Relaxed structures: I4/m Ga2Te5(121) on I-42d CuInSe2(110)

2 cells of Ga2Te5(121) on 3 of CuInSe2(110), with [11-3] along [001]; the film is strained by +4.0% and −1.2% in the plane and +0.4% along its normal. The learned potential PET-MAD placed the film on the substrate, for up to three pairs of terminations. DFT then relaxed up to 6 Å on each side of the interface, with the rest of the substrate held and the rest of the film rigid, and the same atoms of each slab alone.

The interface (33 Cu, 28 Ga, 33 In, 66 Se and 70 Te atoms), relaxed in r2SCAN+rVV10:
230
Lattice="-9.4933 6.689 0 -2.323 -13.3781 0 0 0 57.6" pbc="T T F"
Se -9.264 -5.762 7.135
Se -2.161 -5.762 7.135
Se -4.551 0.927 7.135
Se -4.711 -9.3 7.302
Se -7.101 -2.611 7.302
Se -9.491 4.078 7.302
In -11.335 -6.863 8.007
In -4.231 -6.863 8.007
Cu -9.149 -3.615 8.023
Cu -2.046 -3.615 8.023
In -6.622 -0.174 8.007
Cu -4.436 3.074 8.023
Cu -8.508 -6.563 9.244
Cu -1.404 -6.563 9.244
Cu -3.794 0.126 9.244
Se -8.233 -9.035 9.347
Se -10.623 -2.346 9.347
Se -3.52 -2.346 9.347
In -3.51 -10.113 9.449
In -5.9 -3.424 9.449
In -8.29 3.265 9.449
Se -6.084 -6 9.579
Se -8.474 0.689 9.579
Se -1.371 0.689 9.579
Se -9.532 -5.927 11.348
Se -2.429 -5.927 11.348
Se -4.819 0.762 11.348
In -7.067 -10.001 11.471
Cu -4.722 -6.695 11.455
In -9.457 -3.312 11.471
In -2.354 -3.312 11.471
Cu -7.112 -0.006 11.455
Cu -0.009 -0.006 11.455
Se -4.625 -9.105 11.605
Se -7.015 -2.416 11.605
Se -9.405 4.273 11.605
Se -3.438 -12.441 13.396
Se -5.829 -5.752 13.396
Se -8.219 0.937 13.396
Cu -3.518 -10.033 13.52
In -8.265 -6.689 13.52
In -1.162 -6.689 13.52
Cu -5.908 -3.344 13.52
In -3.552 0 13.52
Cu -8.298 3.345 13.52
Se -10.718 -2.609 13.643
Se -3.614 -2.609 13.643
Se -6.004 4.08 13.643
Se -4.776 -9.298 15.442
Se -7.166 -2.609 15.442
Se -9.556 4.08 15.442
In -4.713 -6.689 15.565
Cu -9.46 -3.344 15.565
Cu -2.357 -3.344 15.565
In -7.103 0 15.565
In 0 0 15.565
Cu -4.747 3.345 15.565
Se -9.38 -5.752 15.689
Se -2.277 -5.752 15.689
Se -4.667 0.937 15.689
Se -8.185 -9.096 17.487
Se -10.575 -2.407 17.487
Se -3.472 -2.407 17.487
In -3.518 -10.033 17.611
Cu -8.265 -6.689 17.611
Cu -1.162 -6.689 17.611
In -5.908 -3.344 17.611
Cu -3.552 0 17.611
In -8.298 3.345 17.611
Se -5.971 -5.954 17.734
Se -8.361 0.735 17.734
Se -1.258 0.735 17.734
Se -9.523 -5.954 19.533
Se -2.419 -5.954 19.533
Se -4.809 0.735 19.533
Cu -4.713 -6.689 19.657
In -9.46 -3.344 19.657
In -2.357 -3.344 19.657
Cu -7.103 0 19.657
Cu 0 0 19.657
In -4.747 3.345 19.657
Se -4.634 -9.096 19.78
Se -7.024 -2.407 19.78
Se -9.414 4.282 19.78
Se -3.438 -12.441 21.579
Se -5.829 -5.752 21.579
Se -8.219 0.937 21.579
Cu -3.518 -10.033 21.702
In -8.265 -6.689 21.702
In -1.162 -6.689 21.702
Cu -5.908 -3.344 21.702
In -3.552 0 21.702
Cu -8.298 3.345 21.702
Se -10.718 -2.609 21.826
Se -3.614 -2.609 21.826
Se -6.004 4.08 21.826
Se -7.198 -2.553 23.541
Se -4.789 -9.321 23.613
Se -9.586 4.126 23.555
In -4.73 -6.724 23.735
Cu -9.455 -3.388 23.731
In -2.348 -13.339 23.767
Cu -2.37 -3.329 23.777
In -7.109 0.045 23.767
Cu -4.785 3.367 23.806
Se -9.39 -5.785 23.902
Se -2.296 -5.752 23.853
Se -4.656 0.933 23.892
In -5.848 -3.311 25.624
Cu -10.6 -0.137 25.644
Se -8.222 -9.052 25.743
Se -10.54 -2.506 25.693
In -8.37 3.478 25.748
In -3.525 -10.027 25.796
Se -6.166 -5.889 25.763
Se -3.394 -2.465 25.775
Cu -3.594 -0.042 25.833
Se -1.283 0.753 25.928
Se -8.414 0.853 25.905
Cu -8.488 -6.65 25.995
Cu -4.592 -6.874 27.1
Cu -6.677 0.006 27.204
Se -2.429 -6.172 27.544
Se -6.886 -2.293 27.709
In -4.649 3.088 27.676
Se -4.704 -9.05 27.891
In -2.236 -3.56 27.909
In -9.256 -3.286 27.86
Se -4.559 0.569 27.908
Se -9.457 4.411 27.901
Cu -2.382 -13.207 27.972
Se -9.508 -5.872 27.998
Te -3.019 -11.369 29.857
Ga -2.034 -6.761 29.887
Te -9.644 -1.834 30.485
Ga -0.54 -0.425 30.61
Te -5.275 2.773 30.642
Te -1.803 -4.259 30.72
Te -6.294 -3.92 30.703
Te -7.532 0.119 30.668
Te -8.504 -6.387 30.774
Te -8.012 4.839 31.13
Te -4.205 -7.58 31.211
Te -3.039 -0.95 31.221
Ga -2.941 1.71 31.249
Ga -4.161 -4.991 31.709
Ga -7.415 -9.573 33.1
Ga -6.412 -3.061 33.125
Te -6.437 -0.352 33.196
Te -7.378 -6.948 33.453
Te -5.218 -10.839 33.819
Te -1.182 -6.301 33.839
Te -2.311 -13.038 33.869
Te -3.222 -8.577 33.892
Te -2.143 -1.849 34.011
Te -4.22 -4.073 34.192
Te -8.658 -3.483 34.446
Te -7.34 3.213 34.437
Ga -9.626 -7.542 34.74
Ga -8.578 -0.873 34.76
Ga -2.321 -12.11 36.327
Ga -1.159 -5.421 36.327
Te -2.202 -9.48 36.636
Te -1.041 -2.791 36.636
Te -6.614 -8.796 37.021
Te -5.452 -2.107 37.021
Te -7.55 -4.369 37.128
Te -6.388 2.32 37.128
Te -9.654 -6.639 37.237
Te -8.492 0.05 37.237
Te -3.406 -5.955 37.63
Te -2.245 0.734 37.63
Ga -4.451 -10.015 37.931
Ga -3.289 -3.326 37.931
Ga -6.613 -7.906 39.517
Ga -5.451 -1.217 39.517
Te -6.494 -5.277 39.826
Te -5.333 1.412 39.826
Te -10.906 -4.593 40.211
Te -9.744 2.096 40.211
Te -2.349 -6.854 40.318
Te -1.187 -0.165 40.318
Te -4.452 -9.125 40.427
Te -3.291 -2.436 40.427
Te -8.86 -8.44 40.82
Te -7.698 -1.751 40.82
Ga -8.743 -5.812 41.122
Ga -7.581 0.877 41.122
Ga -10.905 -3.703 42.708
Ga -9.743 2.986 42.708
Te -10.786 -1.073 43.016
Te -9.625 5.616 43.016
Te -5.704 -7.078 43.402
Te -4.543 -0.389 43.402
Te -7.802 -9.34 43.508
Te -6.641 -2.651 43.508
Te -8.744 -4.921 43.618
Te -7.583 1.768 43.618
Te -3.658 -10.926 44.011
Te -2.497 -4.237 44.011
Ga -3.541 -8.297 44.312
Ga -2.38 -1.608 44.312
Ga -5.704 -6.188 45.898
Ga -4.542 0.501 45.898
Te -5.611 -3.572 46.225
Te -4.45 3.117 46.225
Te -2.532 -11.855 46.65
Te -1.37 -5.166 46.65
Te -10.054 -2.934 46.633
Te -8.893 3.755 46.633
Te -3.554 -7.388 46.778
Te -2.392 -0.699 46.778
Te -7.951 -6.729 47.262
Te -6.79 -0.04 47.262
Ga -7.847 -4.034 47.578
Ga -6.686 2.655 47.578
Ga -10.124 -2.216 49.233
Ga -8.963 4.473 49.233
Te -11.218 -6.214 49.386
Te -10.056 0.475 49.386
Te -6.785 -7.316 49.723
Te -5.624 -0.627 49.723
Ga -3.035 -6.976 49.76
Ga -1.874 -0.287 49.76
Te -4.892 -5.251 49.949
Te -3.731 1.438 49.949
Te -7.871 -3.222 50.025
Te -6.709 3.467 50.025
Te -2.865 -9.409 50.466
Te -1.704 -2.72 50.466

The strained slab of I4/m Ga2Te5(121) alone (28 Ga and 70 Te atoms), relaxed in r2SCAN+rVV10:
98
Lattice="-9.4933 6.689 0 -2.323 -13.3781 0 0 0 33.6" pbc="T T F"
Te -3.028 -11.045 6.657
Te -1.866 -4.355 6.656
Te -6.335 -3.786 7.091
Te -5.174 2.903 7.091
Te -9.312 -1.776 7.181
Te -8.15 4.913 7.182
Ga -1.708 -6.785 7.339
Ga -0.547 -0.097 7.339
Te -8.572 -6.403 7.406
Te -7.412 0.286 7.405
Te -4.181 -7.527 7.733
Te -3.02 -0.839 7.733
Ga -4.104 -4.847 7.891
Ga -2.943 1.842 7.892
Ga -7.514 -9.686 9.542
Ga -6.353 -2.997 9.542
Te -7.443 -6.994 9.873
Te -6.283 -0.305 9.871
Te -2.319 -13.023 10.342
Te -1.158 -6.334 10.342
Te -3.349 -8.568 10.445
Te -2.187 -1.879 10.445
Te -5.311 -10.794 10.488
Te -4.149 -4.105 10.487
Te -8.59 -3.472 10.901
Te -7.428 3.218 10.901
Ga -9.685 -7.558 11.24
Ga -8.524 -0.87 11.24
Ga -2.341 -12.09 12.801
Ga -1.18 -5.401 12.801
Te -2.222 -9.461 13.11
Te -1.061 -2.772 13.11
Te -6.634 -8.777 13.495
Te -5.472 -2.088 13.495
Te -7.57 -4.349 13.602
Te -6.409 2.34 13.602
Te -9.674 -6.619 13.711
Te -8.512 0.07 13.711
Te -3.426 -5.935 14.104
Te -2.265 0.754 14.104
Ga -4.471 -9.996 14.405
Ga -3.309 -3.307 14.405
Ga -6.633 -7.886 15.991
Ga -5.471 -1.198 15.991
Te -6.514 -5.257 16.3
Te -5.353 1.432 16.3
Te -10.926 -4.573 16.685
Te -9.764 2.116 16.685
Te -2.369 -6.835 16.792
Te -1.207 -0.146 16.792
Te -4.473 -9.105 16.901
Te -3.311 -2.416 16.901
Te -8.88 -8.42 17.294
Te -7.719 -1.731 17.294
Ga -8.763 -5.792 17.596
Ga -7.601 0.897 17.596
Ga -10.925 -3.683 19.182
Ga -9.764 3.006 19.182
Te -10.806 -1.053 19.49
Te -9.645 5.636 19.49
Te -5.725 -7.058 19.875
Te -4.563 -0.369 19.875
Te -7.822 -9.32 19.982
Te -6.661 -2.631 19.982
Te -8.765 -4.901 20.092
Te -7.603 1.788 20.092
Te -3.679 -10.906 20.485
Te -2.517 -4.217 20.485
Ga -3.561 -8.277 20.786
Ga -2.4 -1.588 20.786
Ga -5.724 -6.168 22.372
Ga -4.562 0.521 22.372
Te -5.631 -3.552 22.699
Te -4.47 3.137 22.699
Te -2.552 -11.835 23.123
Te -1.39 -5.146 23.123
Te -10.074 -2.915 23.107
Te -8.913 3.774 23.107
Te -3.574 -7.368 23.252
Te -2.412 -0.679 23.252
Te -7.972 -6.709 23.736
Te -6.81 -0.02 23.736
Ga -7.868 -4.014 24.052
Ga -6.706 2.675 24.052
Ga -10.144 -2.196 25.707
Ga -8.983 4.493 25.707
Te -11.238 -6.194 25.859
Te -10.076 0.495 25.859
Te -6.806 -7.296 26.197
Ga -3.055 -6.956 26.234
Te -5.644 -0.607 26.197
Ga -1.894 -0.267 26.234
Te -4.913 -5.231 26.423
Te -3.751 1.458 26.423
Te -7.891 -3.202 26.499
Te -6.729 3.487 26.499
Te -2.886 -9.389 26.94
Te -1.724 -2.7 26.94
